Relaxed surfaces of Ti3Ni19Ta4Te2 (P-4m2)

Miller indices refer to the conventional cell with roughly a = 3.6 Å, c = 29.0 Å. A slab's termination, or an adsorbate's site, needn't be the most stable one. Unless it was free, the lattice is the bulk crystal's, which may come from another functional.

A (001) slab (19 Ni, 4 Ta, 2 Te and 3 Ti atoms), relaxed in r2SCAN:
28
Lattice="3.6176 0 0 0 3.6176 0 0 0 40.6465" pbc="T T F"
Te 1.809 0 7.448
Ni 0 0 9.313
Ti 1.809 1.809 9.462
Ni 1.809 0 11.191
Ni 0 1.809 11.159
Ta 0 0 13.012
Ni 1.809 1.809 13.022
Ni 1.809 0 14.857
Ni 0 1.809 14.853
Ni 0 0 16.695
Ta 1.809 1.809 16.708
Ni 1.809 0 18.516
Ni 0 1.809 18.516
Ti 0 0 20.323
Ni 1.809 1.809 20.323
Ni 1.809 0 22.13
Ni 0 1.809 22.13
Ta 1.809 1.809 23.938
Ni 0 0 23.951
Ni 1.809 0 25.793
Ni 0 1.809 25.79
Ta 0 0 27.634
Ni 1.809 1.809 27.625
Ni 1.809 0 29.488
Ni 0 1.809 29.456
Ti 1.809 1.809 31.184
Ni 0 0 31.334
Te 0 1.809 33.199
